Relaxed structures: Ge/Si0.40625Ge0.53125Sn0.0625 on Ge(001)

Each layer is strained to the substrate's lattice, and an alloy is one quasirandom cell.

Bulk Si0.40625Ge0.53125Sn0.0625, strained in its (001) plane (17 Ge, 13 Si and 2 Sn atoms), relaxed in r2SCAN+rVV10:
32
Lattice="7.9903 0 0 0 7.9903 0 0 0 11.1708" pbc="T T T"
Ge 0.068 0.003 0.563
Ge 3.93 7.974 0.59
Ge 0.02 3.991 0.664
Ge 3.972 4.017 0.692
Sn 5.992 0.004 2.104
Si 2 4.011 2.066
Ge 5.985 3.997 2.104
Ge 2.002 7.969 2.055
Ge 2.079 2.026 3.41
Si 5.897 2.09 3.517
Ge 1.969 5.957 3.515
Ge 6.024 5.911 3.621
Ge 3.996 2.02 4.945
Sn 7.984 2.014 4.937
Si 0.016 5.97 4.973
Ge 3.98 5.974 4.969
Si 3.977 0.001 6.319
Si 4.014 3.997 6.347
Si 7.972 4.103 6.388
Si 0.021 7.879 6.357
Ge 2.002 4.012 7.662
Si 5.993 4.014 7.712
Si 2 7.972 7.659
Ge 5.993 7.97 7.709
Ge 1.965 1.986 9.022
Si 6.025 2.026 9.054
Ge 1.986 6.003 9.053
Si 6.006 5.963 9.08
Ge 4.003 2.019 10.409
Si 7.984 2.014 10.41
Ge 4.009 5.974 10.411
Si 7.981 5.976 10.419

A superlattice of the two layers (76 Ge, 16 Si and 4 Sn atoms), relaxed in r2SCAN:
96
Lattice="7.9903 0 0 0 7.9903 0 0 0 33.7062" pbc="T T T"
Ge 3.989 0.003 0.683
Ge 3.965 3.996 0.739
Ge 0.033 4.105 0.815
Ge 0.008 7.874 0.754
Ge 5.977 4.02 2.145
Ge 2.015 7.971 2.139
Ge 5.977 7.964 2.126
Ge 2.018 4.015 2.202
Ge 5.998 1.993 3.522
Ge 1.994 1.984 3.55
Ge 2.028 6.008 3.593
Ge 5.964 5.997 3.574
Ge 4.002 1.991 4.946
Ge 7.985 1.992 4.953
Ge 4 6 5.01
Ge 7.987 5.999 4.956
Ge 3.999 0.015 6.385
Ge 7.987 0.001 6.369
Ge 3.997 3.981 6.376
Ge 7.989 3.995 6.361
Ge 1.995 0.006 7.78
Ge 5.996 0.005 7.78
Ge 1.995 3.99 7.779
Ge 5.996 3.991 7.778
Ge 1.995 1.996 9.193
Ge 5.995 1.995 9.186
Ge 1.998 5.994 9.186
Ge 5.993 5.996 9.179
Ge 4 1.992 10.594
Ge 7.985 1.992 10.592
Ge 4.001 5.998 10.592
Ge 7.984 5.998 10.591
Ge 3.999 0 12.014
Ge 7.986 0.004 12.008
Ge 4.007 3.995 11.99
Ge 7.977 3.991 11.983
Ge 1.992 0.003 13.416
Ge 5.996 0.005 13.433
Ge 1.992 3.992 13.359
Ge 5.997 3.99 13.414
Ge 1.999 2.028 14.793
Ge 1.981 5.962 14.779
Ge 6.006 5.983 14.826
Ge 5.992 2.006 14.85
Ge 0.028 2.025 16.231
Ge 3.967 2.026 16.236
Ge 0.021 5.966 16.237
Ge 3.972 5.964 16.173
Ge 3.905 7.957 17.542
Ge 0.093 0.004 17.587
Ge 0.025 3.991 17.704
Ge 3.965 4.031 17.663
Si 2.015 4.018 19.063
Ge 5.97 4.003 19.089
Ge 2.02 7.962 19.057
Sn 5.973 7.989 19.057
Ge 2.093 2.028 20.39
Si 5.881 2.084 20.476
Ge 1.977 5.957 20.507
Ge 6.018 5.919 20.594
Ge 4.001 2.018 21.921
Sn 7.977 2.011 21.884
Si 0.012 5.971 21.936
Ge 3.985 5.976 21.948
Si 3.979 0.002 23.282
Si 4.018 3.996 23.31
Si 7.967 4.098 23.336
Si 0.02 7.881 23.308
Ge 1.999 4.009 24.607
Si 1.998 7.973 24.604
Si 5.995 4.013 24.659
Ge 5.995 7.971 24.657
Ge 1.965 1.983 25.963
Si 6.025 2.026 25.99
Ge 1.983 6.005 25.99
Si 6.008 5.962 26.014
Ge 4.007 2.016 27.339
Si 7.981 2.013 27.336
Ge 4.012 5.975 27.339
Si 7.977 5.977 27.345
Ge 0.057 0.004 28.651
Ge 0.02 3.991 28.746
Ge 3.941 7.973 28.688
Ge 3.972 4.016 28.781
Si 1.996 4.011 30.138
Ge 1.997 7.968 30.12
Sn 5.998 0.006 30.212
Ge 5.99 3.997 30.18
Ge 2.069 2.023 31.467
Si 5.904 2.108 31.606
Ge 1.962 5.96 31.571
Ge 6.033 5.896 31.708
Sn 0.005 2.022 33.018
Ge 3.98 2.028 32.987
Si 0.031 5.96 33.041
Ge 3.967 5.968 33.011
